Relaxed structures: R-3m KLaTe2(01-12) on I-42d CuGaS2(101)

3 cells of KLaTe2(01-12) on 4 of CuGaS2(101), with [2-201] along [1-3-1]; the film is strained by +3.1% and +0.6% in the plane and −1.5% along its normal. The learned potential PET-MAD placed the film on the substrate, for up to three pairs of terminations. DFT then relaxed up to 6 Å on each side of the interface, with the rest of the substrate held and the rest of the film rigid, and the same atoms of each slab alone.

The interface (40 Cu, 40 Ga, 15 K, 15 La, 80 S and 30 Te atoms), relaxed in r2SCAN+rVV10:
220
Lattice="7.9583 5.8653 0 -5.3055 11.7306 0 0 0 56" pbc="T T F"
S 1.006 7.428 6.818
S 6.312 7.428 6.818
S -1.647 13.293 6.818
S 3.659 13.293 6.818
Cu -0.073 0.267 7.372
Cu -2.726 6.132 7.372
Cu 2.58 6.132 7.372
Cu -0.073 11.998 7.372
Cu -0.305 2.854 8.024
Cu -2.958 8.719 8.024
Cu 2.348 8.719 8.024
Cu -0.305 14.585 8.024
S -1.231 4.95 8.324
S 4.074 4.95 8.324
S -3.884 10.815 8.324
S 1.422 10.816 8.324
Ga 0.085 6.821 8.775
Ga 5.391 6.821 8.775
Ga -2.568 12.686 8.775
Ga 2.738 12.686 8.775
S 1.361 2.685 9.481
S -1.292 8.55 9.481
S 4.013 8.55 9.481
S 1.361 14.416 9.481
Ga 2.645 4.486 10.07
Ga -0.008 10.351 10.07
Ga 5.298 10.351 10.07
Ga 2.645 16.216 10.07
S 1.318 6.245 10.655
S 6.624 6.245 10.655
S -1.335 12.111 10.655
S 3.971 12.111 10.655
Cu 0.001 2.138 11.232
Cu -2.652 8.004 11.232
Cu 2.653 8.004 11.232
Cu 0.001 13.869 11.232
S -1.324 3.899 11.831
S 3.982 3.899 11.831
S -3.977 9.764 11.831
S 1.329 9.764 11.831
Cu 0 5.665 12.423
Cu 5.306 5.665 12.423
Cu -2.653 11.53 12.423
Cu 2.653 11.53 12.423
S 1.326 1.565 13.012
S -1.326 7.43 13.012
S 3.979 7.43 13.012
S 1.326 13.295 13.012
Ga 2.653 3.332 13.606
Ga 0 9.197 13.606
Ga 5.306 9.197 13.606
Ga 2.653 15.063 13.606
S 1.324 5.098 14.197
S 6.629 5.098 14.197
S -1.329 10.964 14.197
S 3.977 10.964 14.197
Ga 0 0.999 14.789
Ga -2.653 6.865 14.789
Ga 2.653 6.865 14.789
Ga 0 12.73 14.789
S 1.326 8.632 15.382
S 6.632 8.632 15.382
S -1.326 14.497 15.382
S 3.979 14.497 15.382
Cu 0 4.532 15.972
Cu 5.306 4.532 15.972
Cu -2.653 10.397 15.972
Cu 2.653 10.397 15.972
S -1.324 6.298 16.563
S 3.982 6.298 16.563
S -3.977 12.163 16.563
S 1.329 12.163 16.563
Cu 2.653 2.199 17.155
Cu 0 8.064 17.155
Cu 5.306 8.065 17.155
Cu 2.653 13.93 17.155
S 1.326 3.964 17.744
S -1.326 9.83 17.744
S 3.979 9.83 17.744
S 1.326 15.695 17.744
Ga 2.653 5.732 18.338
Ga 0 11.597 18.338
Ga 5.306 11.597 18.338
Ga 2.653 17.462 18.338
S 1.324 7.498 18.929
S 6.629 7.498 18.929
S -1.329 13.363 18.929
S 3.977 13.363 18.929
Ga 0 3.399 19.521
Ga -2.653 9.264 19.521
Ga 2.653 9.264 19.521
Ga 0 15.13 19.521
S -1.326 5.166 20.114
S 3.979 5.166 20.114
S -3.979 11.032 20.114
S 1.326 11.032 20.114
Cu 0 6.931 20.704
Cu 5.306 6.932 20.704
Cu -2.653 12.797 20.704
Cu 2.653 12.797 20.704
S 1.329 2.832 21.295
S -1.324 8.698 21.295
S 3.982 8.698 21.295
S 1.329 14.563 21.295
Cu 2.653 4.599 21.886
Cu 0 10.464 21.886
Cu 5.306 10.464 21.886
Cu 2.653 16.329 21.886
S 1.326 6.364 22.476
S 6.632 6.364 22.476
S -1.326 12.229 22.476
S 3.979 12.229 22.476
Ga 0 2.266 23.069
Ga -2.653 8.131 23.069
Ga 2.653 8.131 23.069
Ga 0 13.997 23.069
S -1.329 4.032 23.661
S 3.977 4.032 23.661
S -3.982 9.897 23.661
S 1.324 9.897 23.661
Ga -0.002 5.803 24.241
Ga 5.319 5.799 24.275
Ga -2.632 11.637 24.257
Ga 2.663 11.653 24.262
S 1.333 1.67 24.845
S -1.338 7.557 24.842
S 1.351 13.439 24.833
S 3.968 7.546 24.857
Cu -0.021 9.327 25.405
Cu 5.273 9.322 25.396
Cu 2.612 15.254 25.426
Cu 2.648 3.442 25.492
S 1.334 5.249 26.006
S -1.324 11.082 26.044
S 3.976 11.071 26.038
S 6.629 5.287 26.094
Cu -2.693 6.993 26.597
Cu 0.119 12.74 26.619
Cu 2.692 6.973 26.684
Cu 0.117 1.171 26.754
S -1.27 2.955 27.1
S -3.97 8.805 27.142
S 1.346 8.759 27.123
S -1.173 14.573 27.115
Ga -0.045 4.795 27.792
Ga 2.682 10.478 27.847
Ga 5.265 4.73 27.877
Ga -2.627 10.523 27.853
Ga 2.193 2.501 28.146
S -1.435 6.446 28.398
S 1.365 12.231 28.439
S 3.949 6.449 28.521
S -3.968 12.222 28.578
Ga -0.049 8.219 28.828
Ga 5.442 8.156 28.864
Ga 2.678 14.047 28.894
S 1.439 4.149 29.399
S 3.986 9.787 29.626
S -1.281 10.002 29.605
S 1.173 15.671 29.607
Te 6.822 7.711 31.01
Te 0.849 7.525 31.091
Te 3.687 13.766 31.214
K 1.647 11.104 31.433
K -1.68 5.161 31.59
K 2.75 2.488 31.94
La 3.816 7.442 31.85
La 2.102 16.512 32.28
La -1.59 9.011 32.545
Te 4.608 5.018 33.798
Te -0.569 11.535 34.113
Te 3.934 9.532 34.172
Te 0.345 1.508 34.254
Te -0.024 7.032 34.447
Te 3.705 14.822 34.474
K 1.641 4.504 36.105
K -2.78 6.459 36.105
La 5.62 7.437 36.102
La 1.198 9.392 36.102
La -3.223 11.347 36.102
K 0.757 14.28 36.105
Te 2.899 7.27 37.919
Te -1.522 9.225 37.919
Te 2.015 17.045 37.919
Te -1.295 3.899 38.084
Te 2.242 11.719 38.084
Te -2.179 13.674 38.084
La 0.407 1.777 39.897
K 4.387 4.71 39.9
K -0.034 6.665 39.9
La 3.944 9.598 39.897
La -0.477 11.553 39.897
K 3.503 14.486 39.9
Te 5.645 7.476 41.714
Te 1.224 9.431 41.714
Te -3.198 11.386 41.714
Te 1.451 4.104 41.88
Te 4.988 11.925 41.88
Te 0.567 13.88 41.88
La -1.268 3.938 43.693
K 2.712 6.871 43.696
K -1.71 8.826 43.696
La 2.269 11.759 43.693
La -2.152 13.714 43.693
K 1.827 16.647 43.696
Te 0.401 1.732 45.438
Te 3.938 9.553 45.438
Te -0.484 11.508 45.438
Te 4.201 4.303 45.718
Te -0.22 6.258 45.718
Te 3.317 14.079 45.718
La 1.374 3.893 47.508
K 5.513 7.171 47.467
K 1.092 9.126 47.467
K -3.329 11.081 47.467
La 4.911 11.714 47.508
La 0.49 13.669 47.508
Te -1.203 4.041 49.213
Te 2.334 11.861 49.213
Te -2.087 13.816 49.213

The strained slab of R-3m KLaTe2(01-12) alone (15 K, 15 La and 30 Te atoms), relaxed in r2SCAN+rVV10:
60
Lattice="7.9583 5.8653 0 -5.3055 11.7306 0 0 0 32" pbc="T T F"
Te 5.586 7.34 6.715
Te 1.166 9.298 6.715
Te -3.252 11.258 6.717
K -1.146 4.205 8.399
La 7.427 5.522 8.407
La 3.004 7.476 8.407
La -1.417 9.432 8.407
K 2.39 12.026 8.402
K -2.028 13.984 8.405
Te 4.589 5.094 10.178
Te 0.167 7.048 10.177
Te 3.704 14.869 10.177
Te 0.44 1.829 10.466
Te 3.977 9.649 10.466
Te -0.444 11.604 10.467
K 1.664 4.502 12.21
K -2.758 6.457 12.21
La 5.642 7.435 12.207
La 1.221 9.39 12.207
La -3.2 11.345 12.207
K 0.78 14.278 12.21
Te 2.922 7.267 14.024
Te -1.5 9.223 14.024
Te 2.037 17.043 14.024
Te -1.272 3.896 14.189
Te 2.265 11.717 14.189
Te -2.156 13.672 14.189
La 0.43 1.775 16.002
K 4.41 4.708 16.005
K -0.012 6.663 16.005
La 3.967 9.596 16.002
La -0.455 11.551 16.002
K 3.525 14.484 16.005
Te 5.667 7.473 17.819
Te 1.246 9.428 17.819
Te -3.175 11.384 17.819
Te 1.474 4.102 17.984
Te 5.011 11.923 17.984
Te 0.59 13.878 17.984
La -1.246 3.936 19.797
K 2.734 6.869 19.8
K -1.687 8.824 19.8
La 2.291 11.757 19.797
La -2.13 13.712 19.797
K 1.85 16.645 19.8
Te 0.423 1.73 21.543
Te 3.96 9.551 21.543
Te -0.461 11.506 21.543
Te 4.224 4.301 21.822
Te -0.198 6.256 21.822
Te 3.339 14.077 21.822
La 1.397 3.891 23.612
K 5.536 7.169 23.572
K 1.115 9.124 23.572
K -3.307 11.079 23.572
La 4.934 11.712 23.612
La 0.512 13.667 23.612
Te -1.18 4.038 25.318
Te 2.357 11.859 25.318
Te -2.065 13.814 25.318

The interface (40 Cu, 40 Ga, 15 K, 15 La, 80 S and 30 Te atoms), relaxed in r2SCAN+rVV10:
220
Lattice="7.9583 5.8653 0 -5.3055 11.7306 0 0 0 56" pbc="T T F"
S -1.326 5.031 6.86
S 3.98 5.031 6.86
S -3.979 10.896 6.86
S 1.327 10.896 6.86
S 1.266 2.735 7.847
S -1.387 8.601 7.847
S 3.919 8.601 7.847
S 1.266 14.466 7.847
Ga -0.381 6.636 7.986
Ga 4.925 6.636 7.986
Ga -3.033 12.501 7.986
Ga 2.272 12.501 7.986
Ga 2.645 4.394 8.54
Ga -0.008 10.259 8.54
Ga 5.298 10.259 8.54
Ga 2.645 16.124 8.54
S 1.401 6.236 9.269
S 6.707 6.236 9.269
S -1.252 12.102 9.269
S 4.054 12.102 9.269
Cu 0.099 2.175 9.729
Cu -2.554 8.04 9.729
Cu 2.752 8.04 9.729
Cu 0.099 13.906 9.729
S -1.339 3.873 10.37
S 3.967 3.873 10.37
S -3.992 9.738 10.37
S 1.314 9.738 10.37
Cu -0.033 5.646 10.951
Cu 5.272 5.646 10.951
Cu -2.686 11.511 10.951
Cu 2.62 11.511 10.951
S 1.327 1.569 11.563
S -1.326 7.435 11.563
S 3.98 7.435 11.563
S 1.327 13.3 11.563
Ga 2.653 3.332 12.152
Ga 0 9.197 12.152
Ga 5.306 9.197 12.152
Ga 2.653 15.063 12.152
S 1.324 5.098 12.744
S 6.629 5.098 12.744
S -1.329 10.964 12.744
S 3.977 10.964 12.744
Ga 0 0.999 13.335
Ga -2.653 6.865 13.335
Ga 2.653 6.865 13.335
Ga 0 12.73 13.335
S 1.326 8.632 13.929
S 6.632 8.632 13.929
S -1.326 14.497 13.929
S 3.979 14.497 13.929
Cu 0 4.532 14.518
Cu 5.306 4.532 14.518
Cu -2.653 10.397 14.518
Cu 2.653 10.397 14.518
S -1.324 6.298 15.11
S 3.982 6.298 15.11
S -3.977 12.163 15.11
S 1.329 12.163 15.11
Cu 2.653 2.199 15.701
Cu 0 8.064 15.701
Cu 5.306 8.065 15.701
Cu 2.653 13.93 15.701
S 1.326 3.964 16.29
S -1.326 9.83 16.29
S 3.979 9.83 16.29
S 1.326 15.695 16.29
Ga 2.653 5.732 16.884
Ga 0 11.597 16.884
Ga 5.306 11.597 16.884
Ga 2.653 17.462 16.884
S 1.324 7.498 17.475
S 6.629 7.498 17.475
S -1.329 13.363 17.475
S 3.977 13.363 17.475
Ga 0 3.399 18.067
Ga -2.653 9.264 18.067
Ga 2.653 9.264 18.067
Ga 0 15.13 18.067
S -1.326 5.166 18.661
S 3.979 5.166 18.661
S -3.979 11.032 18.661
S 1.326 11.032 18.661
Cu 0 6.931 19.25
Cu 5.306 6.932 19.25
Cu -2.653 12.797 19.25
Cu 2.653 12.797 19.25
S 1.329 2.832 19.841
S -1.324 8.698 19.841
S 3.982 8.698 19.841
S 1.329 14.563 19.841
Cu 2.653 4.599 20.433
Cu 0 10.464 20.433
Cu 5.306 10.464 20.433
Cu 2.653 16.329 20.433
S 1.326 6.364 21.022
S 6.632 6.364 21.022
S -1.326 12.229 21.022
S 3.979 12.229 21.022
Ga 0 2.266 21.616
Ga -2.653 8.131 21.616
Ga 2.653 8.131 21.616
Ga 0 13.997 21.616
S -1.329 4.032 22.207
S 3.977 4.032 22.207
S -3.982 9.897 22.207
S 1.324 9.897 22.207
Ga 0 5.798 22.799
Ga 5.306 5.798 22.799
Ga -2.653 11.664 22.799
Ga 2.653 11.664 22.799
S 1.326 1.701 23.393
S -1.326 7.566 23.393
S 3.979 7.566 23.393
S 1.326 13.431 23.393
Cu 2.653 3.466 23.982
Cu 0 9.331 23.982
Cu 5.306 9.331 23.982
Cu 2.653 15.196 23.982
S 1.36 5.252 24.544
S 6.633 5.229 24.576
S -1.328 11.097 24.575
S 3.996 11.099 24.557
Cu 0.036 1.104 25.181
Cu -2.676 7.028 25.153
Cu 2.645 7.031 25.163
Cu 0.008 12.859 25.197
S -1.27 2.9 25.685
S 1.294 8.762 25.791
S -1.353 14.608 25.762
S 3.944 14.626 25.779
Ga 0.026 4.667 26.299
Ga 5.277 4.651 26.331
Ga 2.696 10.485 26.326
Ga -2.712 10.557 26.315
S -1.308 6.445 26.879
S 4.017 6.484 26.895
S 1.393 12.275 26.925
S -4.004 12.306 26.997
Ga 5.522 8.107 27.542
Ga 2.679 2.33 27.612
Ga -0.026 8.181 27.599
Ga 2.695 14.041 27.636
S 4.186 9.974 28.015
S 1.381 4.22 28.085
S -1.397 9.964 28.125
S 1.329 15.836 28.109
Cu -0.341 11.936 28.208
Cu 2.502 6.202 28.599
Cu -2.532 5.926 28.699
Cu -5.241 11.671 28.834
Cu 2.704 8.843 29.006
Cu -0.424 3.811 29.332
S 6.698 7.614 29.363
Cu -3.163 9.443 29.351
S 3.832 13.268 29.436
Cu -0.377 15.3 29.411
S -1.456 13.387 29.454
S 1.011 7.759 29.603
Te 3.831 5.495 30.661
Te -1.405 5.472 30.938
Te -4.283 10.829 31.105
K 1.633 2.307 31.61
K 0.585 11.12 31.589
K 5.046 8.58 31.842
La -3.073 8.018 32.239
La 1.315 6.291 32.361
La 0.803 16.165 32.418
Te 2.218 13.788 33.983
Te 2.437 8.695 34.085
Te -1.932 10.449 34.147
Te 3.177 4.21 34.189
Te 6.951 6.789 34.269
Te -1.275 6.178 34.382
K 0.255 3.639 36.061
La 4.233 6.572 36.058
La -0.188 8.527 36.058
La -4.609 10.482 36.058
K 3.792 11.459 36.061
K -0.629 13.415 36.061
Te 5.934 4.449 37.875
Te 1.513 6.404 37.875
Te -2.909 8.359 37.875
Te 5.277 8.899 38.041
Te 0.856 10.854 38.041
Te -3.565 12.809 38.041
K 3.001 3.845 39.856
K -1.421 5.8 39.856
La 6.979 6.777 39.853
La 2.558 8.733 39.853
La -1.863 10.688 39.853
K 2.116 13.62 39.856
Te 4.259 6.61 41.67
Te -0.163 8.565 41.67
Te -4.584 10.52 41.67
Te 0.065 3.239 41.836
Te 3.602 11.059 41.836
Te -0.819 13.014 41.836
La 5.304 8.938 43.649
La 0.882 10.893 43.649
La -3.539 12.849 43.649
K 1.325 6.006 43.652
K -3.096 7.961 43.652
K 0.441 15.781 43.652
Te 6.973 6.732 45.394
Te 2.551 8.687 45.394
Te -1.87 10.642 45.394
Te 2.815 3.438 45.674
Te -1.607 5.393 45.674
Te 1.93 13.213 45.674
K 4.127 6.306 47.423
K -0.294 8.261 47.423
K 3.243 16.081 47.423
La -0.012 3.028 47.464
La 3.525 10.848 47.464
La -0.897 12.804 47.464
Te 5.369 9.04 49.169
Te 0.948 10.996 49.169
Te -3.473 12.951 49.169
